Relaxed surfaces of La (Fm-3m)

Miller indices refer to the conventional cell with roughly a = 5.3 Å. A slab's termination, or an adsorbate's site, needn't be the most stable one. Unless it was free, the lattice is the bulk crystal's, which may come from another functional.

A (111) slab (La5), relaxed in r2SCAN+rVV10:
5
Lattice="3.6928 0 0 -1.8464 3.198 0 0 0 27.7005" pbc="T T F"
La 0 0 7.924
La 0 2.132 10.774
La 1.846 1.066 13.85
La 0 0 16.926
La 0 2.132 19.776

A (100) slab (La6), relaxed in r2SCAN+rVV10:
6
Lattice="3.6928 0 0 0 3.6928 0 0 0 28.6959" pbc="T T F"
La 0 0 8.081
La 1.846 1.846 10.508
La 0 0 12.964
La 1.846 1.846 15.731
La 0 0 18.188
La 1.846 1.846 20.615

A (221) slab (La36), relaxed in r2SCAN+rVV10:
36
Lattice="3.6928 0 0 0 22.1566 0 0 0 31.3071" pbc="T T F"
La 0 21.765 8.187
La 1.846 2.904 8.695
La 1.846 14.045 9.038
La 0 6.09 9.503
La 0 17.384 9.494
La 1.846 9.559 10.178
La 1.846 20.24 10.792
La 0 1.298 11.278
La 0 12.361 11.583
La 1.846 4.334 12.023
La 1.846 15.498 12.076
La 0 7.542 12.65
La 0 18.294 13.26
La 1.846 21.527 13.92
La 1.846 10.364 13.954
La 0 2.458 14.745
La 0 13.604 14.788
La 1.846 5.683 15.437
La 1.846 16.474 15.87
La 0 8.552 16.52
La 0 19.698 16.562
La 1.846 0.63 17.388
La 1.846 11.793 17.353
La 0 3.863 18.047
La 0 14.614 18.657
La 1.846 6.659 19.231
La 1.846 17.823 19.284
La 0 9.796 19.725
La 0 20.858 20.029
La 1.846 1.917 20.515
La 1.846 12.597 21.129
La 0 4.773 21.813
La 0 16.066 21.804
La 1.846 8.112 22.269
La 1.846 19.253 22.612
La 0 0.391 23.12

A (221) slab (La48), relaxed in r2SCAN+rVV10:
48
Lattice="3.6928 0 0 0 22.1566 0 0 0 36.5295" pbc="T T F"
La 0 21.838 8.179
La 1.846 2.975 8.693
La 1.846 14.042 9.023
La 0 6.096 9.546
La 0 17.394 9.45
La 1.846 9.529 10.215
La 1.846 20.267 10.769
La 0 1.29 11.243
La 0 12.349 11.578
La 1.846 15.504 12.034
La 1.846 4.332 12.079
La 0 7.55 12.684
La 0 18.329 13.193
La 1.846 21.597 13.931
La 1.846 10.361 13.973
La 0 2.468 14.818
La 0 13.644 14.765
La 1.846 5.728 15.46
La 1.846 16.533 15.831
La 0 19.773 16.495
La 0 8.586 16.637
La 1.846 11.757 17.325
La 1.846 0.599 17.483
La 0 3.829 18.07
La 0 14.635 18.46
La 1.846 17.865 19.047
La 1.846 6.707 19.204
La 0 9.878 19.892
La 0 20.847 20.035
La 1.846 1.931 20.699
La 1.846 12.736 21.07
La 0 15.996 21.712
La 0 4.82 21.765
La 1.846 8.102 22.556
La 1.846 19.023 22.598
La 0 0.135 23.337
La 0 10.913 23.846
La 1.846 2.96 24.495
La 1.846 14.131 24.45
La 0 6.115 24.951
La 0 17.174 25.286
La 1.846 20.354 25.761
La 1.846 8.935 26.314
La 0 12.368 26.984
La 0 1.07 27.079
La 1.846 4.422 27.506
La 1.846 15.489 27.836
La 0 18.782 28.35

A (221) slab (La18), relaxed in r2SCAN+rVV10:
18
Lattice="3.6928 0 0 0 11.0783 0 0 0 30.4367" pbc="T T F"
La 0 10.676 8.133
La 1.846 2.823 8.673
La 0 6.307 9.378
La 1.846 9.176 10.704
La 0 1.27 11.323
La 1.846 4.365 11.832
La 0 7.202 13.13
La 1.846 10.428 13.937
La 0 2.57 14.704
La 1.846 5.431 15.732
La 0 8.651 16.5
La 1.846 0.799 17.307
La 0 3.636 18.605
La 1.846 6.731 19.114
La 0 9.903 19.733
La 1.846 1.694 21.059
La 0 5.178 21.764
La 1.846 8.404 22.304

A (221) slab (La24), relaxed in r2SCAN+rVV10:
24
Lattice="3.6928 0 0 0 11.0783 0 0 0 35.6591" pbc="T T F"
La 0 10.709 8.127
La 1.846 2.863 8.68
La 0 6.304 9.374
La 1.846 9.206 10.711
La 0 1.26 11.291
La 1.846 4.363 11.869
La 0 7.228 13.08
La 1.846 10.424 13.953
La 0 2.521 14.728
La 1.846 5.5 15.688
La 0 8.639 16.571
La 1.846 0.644 17.344
La 0 3.664 18.315
La 1.846 6.747 19.088
La 0 9.887 19.971
La 1.846 1.787 20.931
La 0 4.962 21.706
La 1.846 8.159 22.579
La 0 11.023 23.79
La 1.846 3.049 24.368
La 0 6.181 24.948
La 1.846 9.082 26.285
La 0 1.446 26.979
La 1.846 4.678 27.532

A (311) slab (La20), relaxed in r2SCAN+rVV10:
20
Lattice="3.6928 0 0 0 12.2475 0 0 0 31.386" pbc="T T F"
La 0 12.165 8.185
La 1.846 9.501 9.386
La 0 3.289 9.473
La 1.846 0.642 11.075
La 0 6.634 11.14
La 0 10.078 12.336
La 1.846 3.84 12.56
La 0 1.059 14.149
La 1.846 7.328 14.105
La 0 4.562 15.627
La 1.846 10.469 15.759
La 1.846 1.724 17.237
La 0 7.703 17.281
La 0 11.191 18.826
La 1.846 4.953 19.05
La 1.846 8.397 20.246
La 0 2.141 20.311
La 1.846 11.742 21.913
La 0 5.53 22
La 1.846 2.866 23.201

A (331) slab (La26), relaxed in r2SCAN+rVV10:
26
Lattice="3.6928 0 0 0 16.0964 0 0 0 31.2152" pbc="T T F"
La 0 15.655 8.116
La 1.846 2.727 8.986
La 0 11.098 9.164
La 0 6.028 9.986
La 1.846 13.899 10.562
La 0 0.857 11.399
La 1.846 8.947 11.543
La 1.846 3.884 12.322
La 0 11.725 12.722
La 0 6.726 13.634
La 1.846 14.779 13.884
La 0 1.807 14.905
La 1.846 9.641 15.084
La 1.846 4.761 16.131
La 0 12.595 16.31
La 1.846 15.72 17.331
La 0 7.676 17.581
La 0 2.677 18.493
La 1.846 10.518 18.893
La 1.846 5.455 19.672
La 0 13.545 19.816
La 1.846 0.503 20.653
La 0 8.374 21.229
La 0 3.304 22.052
La 1.846 11.675 22.23
La 0 14.843 23.099

A (211) slab (La15), relaxed in r2SCAN+rVV10:
15
Lattice="3.6928 0 0 0 9.0454 0 0 0 30.5641" pbc="T T F"
La 0 0.056 8.063
La 1.846 6.146 8.82
La 0 3.001 10.14
La 1.846 9.027 11.04
La 0 6.067 11.923
La 1.846 3.025 13.204
La 0 0.041 14.197
La 1.846 6.03 15.282
La 0 2.974 16.367
La 1.846 9.036 17.36
La 0 5.994 18.641
La 1.846 3.033 19.524
La 0 0.014 20.424
La 1.846 5.915 21.744
La 0 2.959 22.501
